Relaxed surfaces of CaSnF4 (P4/mmm)

Miller indices refer to the conventional cell with roughly a = 4.0 Å, c = 5.8 Å. A slab's termination, or an adsorbate's site, needn't be the most stable one. Unless it was free, the lattice is the bulk crystal's, which may come from another functional.

A (001) slab (6 Ca, 24 F and 6 Sn atoms), relaxed in r2SCAN with the first 14 atoms held:
36
Lattice="5.5956 0 0 0 5.5956 0 0 0 32.1397" pbc="T T F"
Sn 2.798 0 13.217
Sn 0 2.798 13.217
F 1.399 1.399 14.732
F 4.197 1.399 14.732
F 1.399 4.197 14.732
F 4.197 4.197 14.732
Ca 0 0 16.07
Ca 2.798 2.798 16.07
F 1.399 1.399 17.407
F 4.197 1.399 17.407
F 1.399 4.197 17.407
F 4.197 4.197 17.407
Sn 2.798 0 18.923
Sn 0 2.798 18.923
Sn 2.798 0 7.905
F 1.518 1.28 9.048
F 4.078 1.28 9.048
F 1.518 4.316 9.048
F 4.078 4.316 9.048
Ca 0 0 10.359
Ca 2.798 2.798 10.359
F 1.393 1.404 11.701
F 4.202 1.404 11.701
F 1.393 4.191 11.701
F 4.202 4.191 11.701
F 1.404 1.393 20.439
F 4.191 1.393 20.439
F 1.404 4.202 20.439
F 4.191 4.202 20.439
Ca 0 0 21.78
Ca 2.798 2.798 21.78
F 1.28 1.518 23.092
F 4.316 1.518 23.092
F 1.28 4.078 23.092
F 4.316 4.078 23.092
Sn 0 2.798 24.235

A (001) slab (3 Ca, 12 F and 3 Sn atoms), relaxed in r2SCAN with the first 6 atoms held:
18
Lattice="3.9567 0 0 0 3.9567 0 0 0 30.624" pbc="T T F"
F 1.978 0 13.217
F 0 1.978 13.217
Ca 0 0 14.554
F 1.978 0 15.892
F 0 1.978 15.892
Sn 1.978 1.978 17.407
F 1.978 0 7.764
F 0 1.978 7.764
Ca 0 0 8.41
F 1.978 0 10.649
F 0 1.978 10.649
Sn 1.978 1.978 11.63
F 1.978 0 18.984
F 0 1.978 18.984
Ca 0 0 20.262
F 1.978 0 21.651
F 0 1.978 21.651
Sn 1.978 1.978 23.167
